Relaxed structures: amorphous SiO2/HfO2 with an oxide layer of 75% Ra and 25% Sc

Each slab has the added oxide between SiO2 below and HfO2 above. Learned potentials melted, quenched and relaxed it. DFT then relaxed only its middle, for up to 12 steps.

A slab (Hf24O105Ra6Sc2Si24), relaxed in r2SCAN:
161
Lattice="10.5 0 0 0 10.5 0 0 0 30" pbc="T T F"
O 0.076 7.246 5.352
O 2.615 6.814 5.528
O 3.907 4.44 5.933
O 7.717 6.801 5.881
O 5.443 2.107 6.019
O 1.752 9.341 5.994
O 6.523 4.466 6.07
Si 1.427 7.761 6.104
O 3.986 0.092 6.178
O 5.176 6.732 6.17
Si 9.23 7.217 6.281
Si 3.738 6.014 6.361
O 6.92 10.473 6.364
Si 5.208 3.607 6.496
O 9.103 8.836 6.467
Si 6.545 5.991 6.637
Si 5.449 0.635 6.698
Si 2.524 10.424 6.926
Si 8.323 10.082 7.135
O 1.488 1.186 7.152
O 9.348 0.839 7.337
O 9.539 5.99 7.325
O 10.342 3.313 7.366
O 1.266 7.563 7.72
Si 0.108 1.765 7.846
O 3.376 6.123 7.945
O 5.057 3.62 8.112
Si 10.142 4.735 8.146
O 5.37 0.556 8.317
O 6.45 5.825 8.288
O 2.964 9.984 8.444
O 7.96 9.428 8.561
Si 2.001 6.512 8.717
O 1.083 5.178 8.757
Si 5.653 4.68 9.175
Si 4.172 0.146 9.323
O 0.466 1.687 9.415
O 9.196 4.417 9.426
O 3.523 1.436 10.066
O 6.742 3.872 10.064
O 2.235 7.215 10.135
Si 8.411 9.444 10.097
O 4.633 5.265 10.33
O 9.795 10.172 10.355
O 8.594 7.902 10.525
O 4.813 9.728 10.499
Si 0.424 0.737 10.734
Si 8.192 4.226 10.679
O 7.353 10.364 10.897
O 1.635 10.205 11.163
O 8.105 5.606 11.543
O 0.139 6.339 11.473
Si 5.911 10.349 11.549
Si 3.76 1.811 11.615
Si 1.666 6.867 11.602
O 8.556 3.075 11.729
Si 9.093 6.884 11.685
O 3.501 3.372 11.765
Si 4.095 4.875 11.832
O 5.34 1.369 11.918
O 0.22 1.736 11.96
O 2.756 5.8 12.216
O 1.544 8.125 12.628
Si 2.066 9.803 12.698
O 2.826 1.133 12.75
Si 9.65 2.603 12.866
O 6.033 9.425 12.863
O 5.102 4.828 13.085
O 8.926 7.558 13.119
O 3.521 9.418 13.374
O 8.937 1.482 13.823
O 10.315 3.735 13.756
O 1.1 10.186 13.969
Si 4.981 9.687 14.087
Sc 5.456 2.923 14.232
Sc 10.442 8.078 14.344
O 5.086 0.727 14.579
Ra 6.783 6.431 14.602
Hf 2.83 1.014 14.894
Ra 1.917 4.855 14.97
O 3.694 2.809 15.177
O 5.221 8.572 15.189
Hf 9.996 0.69 15.282
O 6.66 3.666 15.415
O 10.38 6.561 15.47
O 9.553 9.304 15.57
O 1.186 1.714 15.782
O 3.201 10.113 16.211
O 9.049 1.383 16.849
Ra 9.178 4.036 16.831
O 2.892 7.022 16.837
Hf 4.23 8.491 17.055
O 5.948 7.308 17.226
Ra 6.172 1.528 17.672
Ra 9.416 7.755 17.785
Ra 2.439 1.264 18.387
O 0.972 4.99 18.453
O 4.555 10.001 18.506
O 7.499 5.333 18.727
Hf 2.459 6.328 18.737
O 7.89 10.115 18.731
O 0.369 10.161 18.698
O 4.221 5.051 18.785
Hf 9.389 1.067 18.897
Hf 5.792 6.428 18.996
O 0.244 2.528 19.13
O 8.123 2.652 19.077
O 4.006 7.657 19.156
O 1.255 7.753 19.316
O 5.728 2.967 20.005
O 6.254 8.061 20.128
Hf 0.818 4.056 20.262
Hf 7.551 4.072 20.316
O 2.571 2.956 20.36
O 9.337 8.229 20.418
Hf 4.449 9.295 20.365
Hf 0.61 9.203 20.461
Hf 7.712 9.358 20.549
Hf 4.199 4.01 20.573
O 2.544 10.09 20.712
O 9.442 0.32 20.836
O 9.456 4.724 20.791
O 2.433 5.526 20.752
O 5.954 0.065 20.854
O 5.924 5.412 20.859
O 0.716 2.072 22.419
O 4.207 2.072 22.419
O 7.713 2.068 22.417
O 0.719 7.32 22.4
O 4.202 7.32 22.401
O 7.713 7.314 22.398
O 0.714 4.79 22.612
O 4.214 4.791 22.612
O 7.714 4.785 22.603
O 0.717 10.044 22.602
O 4.213 10.045 22.602
O 7.714 10.04 22.596
Hf 2.464 0.663 22.899
Hf 5.965 0.658 22.894
Hf 9.466 0.657 22.895
Hf 2.464 5.908 22.891
Hf 5.965 5.902 22.886
Hf 9.464 5.901 22.886
Hf 0.714 3.321 24.006
Hf 4.214 3.321 24.006
Hf 7.714 3.319 24.002
Hf 0.716 8.568 23.987
Hf 4.213 8.569 23.987
Hf 7.715 8.566 23.982
O 2.463 2.025 24.382
O 5.965 2.022 24.372
O 9.464 2.021 24.374
O 2.464 4.47 24.425
O 5.967 4.467 24.424
O 9.461 4.466 24.424
O 2.463 7.275 24.365
O 5.962 7.273 24.352
O 9.465 7.27 24.354
O 2.465 9.718 24.419
O 5.966 9.713 24.414
O 9.463 9.711 24.412

A slab (Hf24O105Ra6Sc2Si24), relaxed in r2SCAN:
161
Lattice="10.5 0 0 0 10.5 0 0 0 30" pbc="T T F"
O 3.287 2.171 5.418
O 3.533 9.895 5.362
O 1.272 0.677 5.451
O 3.229 7.18 5.712
O 9.991 2.781 5.805
O 2.45 4.68 5.929
Si 2.821 0.724 5.965
O 5.011 3.895 6.106
O 9.232 0.253 6.154
Si 0.002 1.269 6.212
O 7.404 2.807 6.262
Si 3.462 3.5 6.325
Si 3.416 8.642 6.393
Si 2.376 6.126 6.623
Si 8.826 3.444 6.733
O 8.62 5.064 6.832
O 0.836 6.633 6.785
Si 6.089 3.212 7.109
O 1.993 8.897 7.189
O 4.726 8.61 7.326
O 7.237 9.408 7.28
O 6.768 6.92 7.526
Si 8.752 9.887 7.454
O 3.221 0.674 7.572
O 9.786 8.64 7.626
Si 0.744 7.982 7.715
O 0.48 1.343 7.772
O 5.498 1.942 7.932
O 3.233 3.182 7.924
Si 7.53 5.58 7.948
Si 6.188 8.374 7.944
O 3.021 6.167 8.138
O 6.457 4.384 8.161
O 9.069 2.975 8.275
Si 3.953 1.817 8.473
O 8.807 0.345 8.773
Si 9.789 1.639 8.832
O 8.6 5.868 9.111
O 0.795 7.708 9.314
O 6.364 8.489 9.547
Si 3.189 6.102 9.747
O 3.907 1.434 10.033
O 4.412 5.234 10.335
O 3.432 7.619 10.301
O 5.777 3.078 10.358
O 1.748 5.589 10.385
O 6.278 0.337 10.501
O 9.985 1.83 10.47
Si 8.6 5.522 10.656
Si 0.73 6.845 10.669
Si 5.332 1.562 10.863
Si 6.921 9.352 10.861
Si 5.691 4.554 11.048
O 7.017 5.534 11.014
O 9.287 4.17 11.16
O 9.719 6.586 11.241
O 8.454 9.296 11.257
Si 9.156 2.644 11.708
Si 3.043 8.028 11.833
O 7.579 2.333 11.895
O 1.418 7.684 11.881
O 6.092 8.719 12.131
O 3.121 9.601 12.21
O 5.208 1.677 12.495
Ra 0.358 10.454 12.525
O 5.667 4.203 12.648
O 4.061 7.228 12.823
Si 6.381 2.747 12.956
O 9.758 2.327 13.174
Si 5.366 8.082 13.417
Ra 8.854 7.762 13.78
Si 3.143 9.773 13.922
O 2.695 0.725 14.302
O 6.328 7.231 14.344
O 2.086 8.611 14.313
O 4.694 9.322 14.285
O 6.942 2.675 14.432
O 8.792 10.325 14.448
Hf 8.833 1.651 14.978
O 0.225 6.748 15.374
O 0.113 1.844 15.742
Ra 4.955 1.168 15.917
Hf 1.574 7.919 16.142
Ra 1.081 4.308 16.164
Ra 5.544 5.873 16.515
O 0.386 9.402 16.615
O 7.921 1.657 16.758
O 3.063 9.563 16.758
Sc 1.261 0.668 16.9
O 2.764 6.369 16.934
O 2.747 2.167 17.033
Ra 8.513 9.44 17.615
O 7.124 7.177 18.249
O 10.079 1.101 18.366
O 7.214 4.297 18.361
O 4.731 0.679 18.527
Sc 8.548 2.565 18.514
O 9.815 4.239 18.47
O 9.868 7.233 18.476
O 4.509 4.192 18.585
O 4.584 7.629 18.55
O 2.028 4.256 18.66
Hf 3.482 9.43 18.668
Hf 3.178 2.516 18.949
O 2.078 0.403 19.012
Hf 8.447 5.829 18.969
Hf 3.085 6.055 19.003
O 2.047 8.021 19.051
O 7.008 2.217 19.845
O 6.944 9.45 19.896
Hf 5.919 4.089 20.036
Hf 5.964 7.627 20.039
Hf 0.432 0.853 20.139
Hf 0.568 4.178 20.134
Hf 0.404 7.595 20.113
Hf 5.864 0.596 20.193
O 1.73 2.486 20.375
O 1.661 5.944 20.419
O 7.024 5.858 20.447
O 4.486 5.944 20.543
O 10.116 9.461 20.502
O 4.539 2.434 20.583
O 9.681 2.497 20.566
O 9.673 5.87 20.644
O 4.437 9.435 20.588
O 5.654 0.682 22.243
O 5.655 4.18 22.244
O 5.656 7.681 22.24
O 0.405 0.673 22.257
O 0.407 4.174 22.26
O 0.407 7.676 22.261
O 3.127 0.677 22.439
O 8.379 0.686 22.45
O 3.129 4.18 22.442
O 8.381 4.183 22.448
O 3.126 7.679 22.437
O 8.383 7.684 22.449
Hf 4.246 2.429 22.725
Hf 9.497 2.432 22.744
Hf 4.245 5.931 22.724
Hf 9.498 5.932 22.744
Hf 4.245 9.429 22.722
Hf 9.497 9.435 22.743
Hf 1.665 0.675 23.837
Hf 6.906 0.685 23.832
Hf 1.666 4.176 23.839
Hf 6.907 4.183 23.831
Hf 1.665 7.677 23.839
Hf 6.907 7.684 23.829
O 0.374 2.426 24.213
O 5.616 2.436 24.2
O 0.37 5.925 24.217
O 5.614 5.937 24.198
O 0.37 9.433 24.216
O 5.614 9.434 24.196
O 2.816 2.426 24.256
O 8.057 2.436 24.266
O 2.813 5.931 24.256
O 8.055 5.934 24.261
O 2.814 9.424 24.257
O 8.054 9.435 24.262

A slab (Hf24O105Ra6Sc2Si24), relaxed in r2SCAN:
161
Lattice="10.5 0 0 0 10.5 0 0 0 30" pbc="T T F"
O 6.418 1.572 5.472
O 6.151 4.342 5.498
O 4.098 6.416 5.473
O 1.29 6.825 5.518
O 8.534 3.008 5.645
O 9.166 7.465 5.618
O 7.341 9.453 5.779
O 0.769 2.7 6.044
Si 6.956 3.012 6.042
O 6.619 6.899 6.05
O 4.811 10.078 6.037
O 10.021 4.987 6.107
Si 5.498 5.743 6.106
Si 6.309 0.128 6.232
Si 10.364 6.546 6.248
Si 2.75 7.057 6.213
Si 7.791 7.989 6.332
O 2.774 8.665 6.443
O 2.642 0.963 6.502
Si 9.867 3.431 6.453
Si 3.431 10.082 6.866
Si 2.055 2.389 7.001
O 3.116 3.634 7.021
O 5.06 5.32 7.612
O 2.64 6.227 7.606
O 6.863 2.955 7.675
O 6.517 0.387 7.817
O 10.346 6.828 7.859
O 8.091 8.083 7.94
O 9.66 3.035 8.028
Si 3.524 4.917 7.965
O 3.594 10.123 8.473
O 1.585 2.335 8.559
Si 6.589 1.735 8.702
Si 9.029 7.041 8.779
O 8.13 5.674 8.953
Si 0.248 2.932 9.301
O 5.161 1.958 9.453
O 3.47 4.551 9.516
O 7.659 1.439 9.875
O 6.183 7 9.941
O 0.501 4.366 10.03
Si 3.209 9.751 9.983
Si 7.123 5.685 10.198
O 4.063 8.399 10.232
O 6.096 4.422 10.313
O 9.301 7.565 10.264
O 1.683 9.31 10.283
O 10.386 1.91 10.522
Si 4.513 4.527 10.728
O 1.588 6.676 10.728
O 3.649 0.488 10.97
Si 4.691 1.718 10.987
Si 5.011 7.369 10.95
Si 7.401 0.761 11.322
Si 0.996 5.264 11.332
O 7.253 9.662 11.339
Si 1.44 8.138 11.421
O 4.387 5.954 11.531
O 4.238 3.173 11.583
O 7.9 5.847 11.582
O 5.995 1.375 11.917
Si 9.268 7.079 11.863
Si 10.162 1.626 12.112
O 2.097 4.546 12.231
O 10.207 5.747 12.229
O 0.044 8.241 12.24
O 8.584 1.208 12.295
O 5.534 8.038 12.342
O 2.552 8.417 12.583
Si 6.98 8.82 12.722
O 0.664 0.601 12.864
O 8.22 7.813 12.946
O 10.241 2.906 13.115
Ra 7.701 3.998 13.695
O 2.913 2.206 13.816
Hf 3.129 4.308 13.992
Hf 4.023 7.803 13.991
O 6.607 9.636 14.016
Sc 1.367 9.479 14.149
Hf 1.108 2.132 14.464
O 2.948 6.272 14.467
O 4.963 4.226 14.806
O 5.641 7.117 14.912
O 3.303 9.296 14.954
Ra 4.917 1.136 15.203
O 1.615 3.896 15.249
O 0.507 8.45 15.488
O 1.025 0.545 15.62
Sc 7.033 8.479 15.841
O 7.616 5.025 16.017
O 7.758 2.31 16.345
O 8.589 9.715 16.333
Hf 5.661 5.644 16.417
Ra 1.185 6.14 16.625
O 6.066 9.859 16.721
Hf 0.027 9.714 17.017
O 6.474 7.255 17.326
Hf 7.54 0.603 17.405
O 3.944 5.718 17.488
Hf 7.96 3.866 17.643
O 5.5 1.439 17.948
O 9.724 0.913 17.997
O 6.16 4.594 18.229
O 9.861 8.186 18.245
O 9.747 4.681 18.258
O 1.616 9.48 18.38
Ra 4.188 8.511 18.48
O 7.717 2.514 19.198
O 2.295 4.078 19.243
Hf 4.237 4.859 19.341
O 1.745 6.659 19.264
O 7.527 0.048 19.421
Ra 2.282 1.421 19.694
Hf 0.618 8.24 19.732
Hf 5.897 1.407 19.817
Hf 0.543 4.874 19.805
Ra 7.519 7.278 19.779
Hf 9.2 1.265 19.898
O 4.806 3.072 20.309
O 4.849 6.452 20.271
O 4.778 10.355 20.337
O 10.332 2.959 20.368
O 10.315 10.133 20.427
O 10.036 6.574 20.451
O 3.404 1.346 22.022
O 8.654 1.346 22.025
O 3.404 4.848 22.023
O 8.654 4.847 22.025
O 3.405 8.346 22.022
O 8.655 8.344 22.024
O 0.682 1.343 22.225
O 5.933 1.345 22.22
O 0.682 4.843 22.223
O 5.933 4.844 22.219
O 0.683 8.343 22.222
O 5.933 8.345 22.219
Hf 4.821 3.096 22.505
Hf 10.07 3.092 22.511
Hf 4.82 6.595 22.505
Hf 10.07 6.592 22.51
Hf 4.822 10.096 22.507
Hf 10.072 10.091 22.509
Hf 2.158 1.342 23.61
Hf 7.407 1.344 23.61
Hf 2.158 4.842 23.61
Hf 7.407 4.844 23.61
Hf 2.159 8.341 23.609
Hf 7.406 8.344 23.609
O 1.012 3.093 24.038
O 3.453 3.094 23.978
O 6.262 3.096 24.033
O 8.703 3.096 23.983
O 1.014 6.592 24.034
O 3.454 6.595 23.981
O 6.262 6.595 24.031
O 8.703 6.595 23.984
O 1.013 10.091 24.035
O 3.455 10.094 23.979
O 6.262 10.095 24.032
O 8.704 10.093 23.982

A slab (Hf24O105Ra6Sc2Si24), relaxed in r2SCAN:
161
Lattice="10.5 0 0 0 10.5 0 0 0 30" pbc="T T F"
O 5.259 4.156 5.426
O 2.559 4.74 5.357
O 4.433 6.752 5.37
O 10.474 4.151 5.694
Si 4.066 5.213 5.804
O 2.59 8.597 5.803
O 5.955 1.586 5.911
O 5.133 9.379 5.866
O 7.864 3.404 6.104
O 10.284 9.016 6.081
Si 4.122 8.143 6.21
Si 6.244 3.152 6.291
Si 1.242 4.993 6.308
O 0.971 6.608 6.34
O 7.634 10.082 6.368
Si 6.064 0.06 6.525
Si 1.165 8.214 6.511
Si 9.262 3.897 6.769
Si 8.955 9.348 7.007
O 3.843 5.244 7.403
O 9.126 5.378 7.41
O 8.441 7.936 7.581
O 5.896 3.523 7.837
O 4.256 7.725 7.808
O 1.379 4.453 7.86
O 5.434 0.229 8.025
O 9.848 2.943 7.983
O 1.408 8.662 8.044
O 6.817 6.023 8.184
O 9.446 10.3 8.221
Si 8.358 6.497 8.261
Si 3.867 6.323 8.597
Si 6.134 4.733 8.898
Si 0.545 3.571 8.957
O 2.498 6.586 9.357
O 7.464 0.98 9.502
Si 1.616 7.92 9.515
Si 5.849 0.606 9.556
O 4.838 5.464 9.593
Si 8.888 0.27 9.698
O 1.488 2.502 9.697
O 8.666 6.626 9.807
O 0.059 4.687 10.012
O 7.115 4.329 10.146
O 5.025 1.714 10.296
O 5.701 9.64 10.314
O 2.394 9.024 10.385
O 9.984 1.202 10.456
O 0.429 7.298 10.502
Si 9.906 6.026 10.595
O 8.673 9.595 10.83
Si 0.864 1.799 11.039
O 1.906 0.711 11.677
Si 7.532 4.626 11.687
O 4.994 7.495 11.737
Si 5.408 9.042 11.76
Si 2.466 9.698 11.831
O 9.093 5.293 11.874
O 0.755 2.922 12.16
O 7.492 3.154 12.349
Si 8.32 9.745 12.415
O 4.022 9.809 12.39
Ra 4.269 2.641 12.469
O 6.612 5.623 12.515
O 6.742 9.334 12.691
O 4.034 5.133 12.816
Si 5.118 6.285 12.88
O 1.59 8.871 12.913
O 8.5 0.764 12.968
O 9.367 8.787 13.218
Sc 0.174 4.401 13.29
Si 7.937 2.183 13.599
O 0.326 6.555 13.62
Si 0.305 8.174 13.722
O 9.241 2.999 14.214
O 5.185 7.014 14.316
O 6.712 1.923 14.583
O 1.158 3.896 14.841
O 0.624 8.631 15.256
Ra 3.527 8.804 15.31
Hf 0.175 2.265 15.623
O 1.669 1.005 16.01
O 9.544 0.65 16.164
Ra 0.426 5.975 16.424
Ra 5.233 5.588 16.51
Ra 7.12 10.492 16.546
Hf 0.536 9.955 16.95
O 2.884 6.711 16.99
O 10.418 3.22 17.275
O 6.013 8.168 17.385
O 2.29 9.213 17.628
O 9.812 8.512 17.75
Ra 2.684 2.423 18.383
O 0.469 0.697 18.776
O 5.013 3.884 18.757
Hf 2.727 7.617 18.813
O 4.979 1.147 18.981
O 7.879 1.243 18.99
Sc 9.651 2.473 18.983
O 0.978 6.324 19.049
O 4.535 6.42 19.054
O 8.064 3.866 19.292
O 7.973 6.838 19.265
Hf 6.022 7.798 19.28
Hf 9.924 7.699 19.533
Hf 6.348 2.689 19.558
O 4.166 8.841 19.699
O 0.308 3.59 20.026
O 1.268 8.644 20.035
O 6.521 9.419 20.348
Hf 4.63 0.033 20.563
O 2.876 3.975 20.561
Hf 4.485 5.11 20.61
Hf 0.846 10.473 20.622
Hf 8.033 0.165 20.713
Hf 1.22 5.129 20.727
Hf 7.857 5.342 20.668
O 9.443 9.264 20.66
O 2.721 0.804 20.916
O 9.738 1.306 21.139
O 6.217 4.016 21.068
O 9.755 6.229 21.125
O 2.837 6.492 21.115
O 6.215 6.548 21.122
O 6.283 1.336 21.2
O 1.005 0.062 22.799
O 4.503 0.063 22.799
O 8.006 0.063 22.799
O 1.003 5.314 22.797
O 4.505 5.314 22.798
O 8.006 5.314 22.796
O 1.005 2.588 22.991
O 4.505 2.589 22.993
O 8.002 2.589 22.991
O 1.004 7.84 22.989
O 4.504 7.84 22.992
O 8.004 7.839 22.991
Hf 2.754 1.474 23.282
Hf 6.253 1.474 23.282
Hf 9.753 1.474 23.281
Hf 2.753 6.725 23.28
Hf 6.253 6.725 23.28
Hf 9.753 6.724 23.279
Hf 1.005 4.06 24.38
Hf 4.505 4.06 24.381
Hf 8.004 4.061 24.38
Hf 1.004 9.31 24.381
Hf 4.505 9.31 24.382
Hf 8.005 9.31 24.382
O 2.754 0.104 24.757
O 6.254 0.103 24.756
O 9.755 0.104 24.756
O 2.754 2.913 24.807
O 6.253 2.912 24.809
O 9.753 2.913 24.804
O 2.753 5.354 24.754
O 6.256 5.354 24.754
O 9.753 5.354 24.754
O 2.753 8.162 24.806
O 6.255 8.162 24.808
O 9.755 8.162 24.805

A slab (Hf24O105Ra6Sc2Si24), relaxed in r2SCAN:
161
Lattice="10.5 0 0 0 10.5 0 0 0 30" pbc="T T F"
O 8.712 0.802 5.433
O 0.924 1.578 5.548
O 3.571 0.845 5.6
O 3.072 6.178 5.589
O 9.361 3.34 5.675
O 2.744 3.464 5.689
O 6.132 10.405 5.831
O 8.337 8.736 5.874
Si 9.87 1.815 6.012
O 0.664 5.128 5.996
Si 2.43 1.911 6.117
O 8.807 6.131 6.084
O 4.128 8.732 6.059
Si 2.249 4.91 6.237
Si 7.721 10.218 6.176
Si 9.651 4.77 6.419
Si 4.583 10.281 6.358
Si 3.612 7.319 6.645
Si 8.448 7.494 6.915
O 4.711 6.505 7.523
O 9.931 1.533 7.616
O 7.008 7.413 7.609
O 2.51 1.845 7.744
O 2.352 7.602 7.655
O 7.852 10.403 7.789
O 2.392 4.998 7.862
O 4.439 0.126 7.961
O 9.295 4.494 7.991
O 9.434 7.773 8.193
O 7.606 2.42 8.285
O 6.715 4.896 8.373
Si 6.062 6.389 8.383
Si 8.604 1.15 8.47
Si 7.96 3.932 8.744
Si 2.115 6.365 8.694
Si 3.667 1.329 8.762
O 4.771 2.489 9.139
O 0.623 6.279 9.182
Si 10.393 7.715 9.49
O 6.005 6.952 9.914
O 0.873 8.851 9.949
O 9.023 0.714 9.951
O 3.168 6.327 9.958
O 2.671 1.145 10.135
Si 6.028 2.437 10.239
O 7.317 3.542 10.302
O 6.531 0.898 10.369
O 9.458 7.299 10.747
O 7.554 9.055 10.747
Si 7.848 0.124 10.919
O 1.008 3.2 11.095
Si 6.674 7.749 11.163
Si 1.726 1.758 11.353
Si 3.001 5.81 11.477
O 5.381 2.621 11.713
O 1.403 5.75 11.732
O 3.625 4.36 11.793
O 9.495 4.876 11.893
O 7.488 6.604 12.037
O 0.534 0.882 12.102
Si 0.558 4.413 12.123
Si 9.142 6.5 12.086
O 5.594 8.337 12.178
O 8.346 0.559 12.398
Ra 1.335 8.72 12.541
O 2.855 1.908 12.556
Si 4.061 3.015 12.581
O 3.56 6.838 12.557
Si 9.741 0.905 13.214
Ra 6.995 4.239 13.364
O 9.737 7.059 13.436
Si 4.719 7.706 13.413
O 0.914 4.103 13.632
O 9.506 2.294 14.009
O 4.561 3.034 14.084
O 3.846 8.873 14.051
O 10.013 10.236 14.273
O 5.505 6.746 14.426
Sc 3.42 1.478 15.137
Hf 0.412 3.256 15.384
O 2.151 10.456 15.437
Ra 8.207 6.921 15.729
O 2.235 2.865 15.755
O 7.265 4.317 15.847
Ra 2.685 7.814 16.09
Sc 0.404 10.321 16.154
Ra 7.574 1.822 16.296
O 4.917 1.277 16.425
O 10.326 4.798 16.458
O 10.299 1.7 16.723
O 0.093 8.366 16.678
Ra 5.114 4.79 17.25
O 6.456 7.203 18.134
O 3.547 2.824 18.331
O 0.969 10.285 18.331
Hf 4.732 1.213 18.38
O 8.864 3.141 18.444
Hf 10.091 4.902 18.426
O 9.004 6.699 18.369
O 3.747 6.997 18.368
O 3.658 9.903 18.383
O 9.012 10.128 18.426
Hf 10.319 8.367 18.665
O 6.223 10.211 18.709
Hf 10.269 1.496 18.836
O 1.026 6.303 18.752
O 6.318 2.339 18.866
O 0.847 3.408 18.973
Hf 5.133 8.456 18.956
O 6.495 4.967 19.778
Hf 7.567 6.648 19.857
Hf 2.563 6.707 19.944
Hf 2.327 10.132 19.945
Hf 2.525 3 19.973
Hf 7.597 3.329 19.989
Hf 7.755 9.999 19.991
O 1.269 8.409 20.086
O 1.195 1.329 20.283
O 3.776 1.266 20.41
O 8.773 1.359 20.407
O 3.308 4.858 20.408
O 9.029 4.943 20.39
O 6.478 8.329 20.445
O 9.011 8.389 20.387
O 3.754 8.404 20.519
O 2.525 3.113 22.101
O 7.78 3.132 22.101
O 2.531 6.603 22.107
O 7.783 6.631 22.099
O 2.525 10.126 22.11
O 7.777 10.12 22.109
O 5.054 3.122 22.289
O 10.302 3.125 22.303
O 5.056 6.619 22.29
O 10.31 6.625 22.299
O 5.049 10.123 22.305
O 10.303 10.122 22.315
Hf 3.933 1.374 22.591
Hf 9.191 1.375 22.593
Hf 3.934 4.869 22.585
Hf 9.19 4.877 22.586
Hf 3.942 8.368 22.588
Hf 9.19 8.372 22.598
Hf 1.274 3.121 23.69
Hf 6.519 3.127 23.681
Hf 1.274 6.616 23.692
Hf 6.524 6.622 23.681
Hf 1.275 10.12 23.698
Hf 6.521 10.124 23.689
O 0.123 1.375 24.123
O 2.564 1.373 24.067
O 5.371 1.38 24.114
O 7.81 1.381 24.055
O 0.121 4.875 24.119
O 2.564 4.86 24.061
O 5.369 4.873 24.11
O 7.811 4.881 24.052
O 0.125 8.367 24.129
O 2.566 8.364 24.055
O 5.375 8.37 24.113
O 7.813 8.373 24.065

A slab (Hf24O105Ra6Sc2Si24), relaxed in r2SCAN:
161
Lattice="10.5 0 0 0 10.5 0 0 0 30" pbc="T T F"
O 4.519 5.859 5.323
O 4.384 8.617 5.425
O 6.736 7.377 5.462
O 4.951 3.143 5.658
O 8.844 5.83 5.8
Si 5.155 7.275 5.846
O 5.227 0.574 5.86
O 8.979 3.137 5.999
O 2.621 10.382 6.112
O 0.638 4.596 6.257
Si 4.517 4.554 6.314
Si 4.161 9.939 6.331
Si 8.043 7.101 6.397
O 8.569 0.456 6.505
Si 9.541 4.578 6.516
O 9.036 8.365 6.459
O 1.422 2.11 6.567
Si 5.426 1.963 6.675
Si 8.461 1.982 7.021
O 3.075 4.313 7.007
Si 1.598 0.597 7.148
Si 1.624 3.633 7.121
O 6.899 2.22 7.24
Si 9.264 9.726 7.295
O 0.322 10.137 7.34
O 5.689 4.797 7.421
O 5.017 7.252 7.472
O 7.51 6.721 7.894
O 4.508 1.939 8.028
O 4.37 9.854 7.971
O 9.303 4.631 8.149
Si 6.006 6.187 8.193
O 9.339 2.092 8.402
O 2.257 0.732 8.626
O 1.1 3.578 8.674
Si 3.866 0.668 8.812
O 8.564 9.489 8.763
Si 10.008 3.449 9.034
O 5.406 6.166 9.678
O 10.492 7.704 10.117
Si 9.083 8.695 10.178
O 4.044 1.023 10.39
O 10.027 3.506 10.637
O 2.892 7.061 10.654
O 7.75 7.9 10.71
Si 4.416 6.456 10.911
O 2.232 3.245 11.09
Si 1.22 7.1 11.075
O 9.412 9.841 11.23
O 1.622 0.737 11.261
Si 2.852 1.748 11.348
O 6.228 3.192 11.361
O 0.917 5.563 11.467
Si 0.828 3.927 11.581
O 5.182 7.675 11.803
O 4.428 5.173 11.876
O 6.965 5.749 11.967
Ra 7.167 0.974 12.117
Si 6.951 7.362 12.063
Si 5.928 4.474 12.2
O 1.361 8.127 12.34
Sc 0.499 10.229 12.392
O 3.532 1.829 12.825
O 0.475 3.479 13.086
Hf 3.404 8.488 13.07
O 9.879 1.039 13.326
O 7.448 8.006 13.409
O 4.71 10.031 13.379
O 8.408 3.214 13.466
O 2.244 10.134 13.7
O 5.98 4.231 13.828
Si 3.586 0.624 13.913
Si 9.864 2.558 13.924
Si 7.305 3.641 14.627
O 3.411 7.676 14.713
Ra 9.364 7.066 15.338
O 3.723 1.003 15.425
O 6.933 2.322 15.444
O 10.045 2.53 15.483
O 7.839 4.865 15.556
Ra 5.512 6.029 16.311
Ra 6.002 0.03 16.411
O 2.485 5.807 16.451
Ra 1.342 0.949 16.585
Sc 2.663 7.767 16.743
O 7.76 8.195 16.944
O 3.907 3.615 17.062
O 0.928 8.628 17.136
Si 2.535 4.441 17.255
O 4.442 8.465 17.274
O 1.129 3.64 17.351
Ra 8.152 3.199 17.752
O 5.843 1.772 18.736
O 6 4.546 18.683
O 10.145 1.869 18.894
O 2.723 4.618 18.93
O 9.734 7.04 18.868
O 2.649 7.245 18.927
Hf 7.92 8.235 18.867
O 6.121 7.115 19.006
O 2.686 9.729 18.97
O 2.705 1.973 19.06
Hf 4.521 3.286 19.108
Hf 0.873 8.54 19.234
O 6.462 9.663 19.232
Hf 4.491 8.527 19.309
O 9.396 9.628 19.311
Hf 1.11 3.158 19.375
O 8.107 4.74 20.274
Hf 6.261 5.687 20.404
Hf 2.736 0.549 20.532
Hf 9.804 0.712 20.506
Hf 6.087 0.765 20.456
O 0.77 4.759 20.511
Hf 2.721 5.953 20.512
Hf 9.608 5.967 20.569
O 4.448 4.7 20.696
O 0.958 9.984 20.713
O 4.464 9.984 20.755
O 7.95 1.512 20.895
O 4.353 7.24 20.946
O 0.972 7.274 20.947
O 7.954 7.279 20.937
O 4.478 2.024 20.962
O 0.987 1.979 21.06
O 2.701 6.06 22.627
O 6.194 6.055 22.631
O 9.693 6.056 22.628
O 2.705 0.804 22.652
O 6.197 0.802 22.653
O 9.691 0.801 22.654
O 2.701 3.33 22.837
O 6.197 3.328 22.847
O 9.697 3.327 22.842
O 2.703 8.587 22.825
O 6.206 8.585 22.828
O 9.701 8.585 22.826
Hf 0.95 2.216 23.134
Hf 4.448 2.212 23.139
Hf 7.946 2.214 23.14
Hf 0.952 7.47 23.105
Hf 4.453 7.468 23.107
Hf 7.951 7.467 23.109
Hf 2.7 4.808 24.216
Hf 6.197 4.808 24.223
Hf 9.698 4.808 24.218
Hf 2.704 10.046 24.229
Hf 6.204 10.046 24.232
Hf 9.702 10.046 24.231
O 0.951 0.841 24.604
O 4.45 0.84 24.613
O 7.946 0.842 24.614
O 0.948 6.1 24.577
O 4.446 6.1 24.584
O 7.946 6.1 24.586
O 0.953 8.898 24.643
O 4.455 8.896 24.643
O 7.955 8.897 24.648
O 0.951 3.66 24.652
O 4.445 3.658 24.659
O 7.949 3.661 24.657
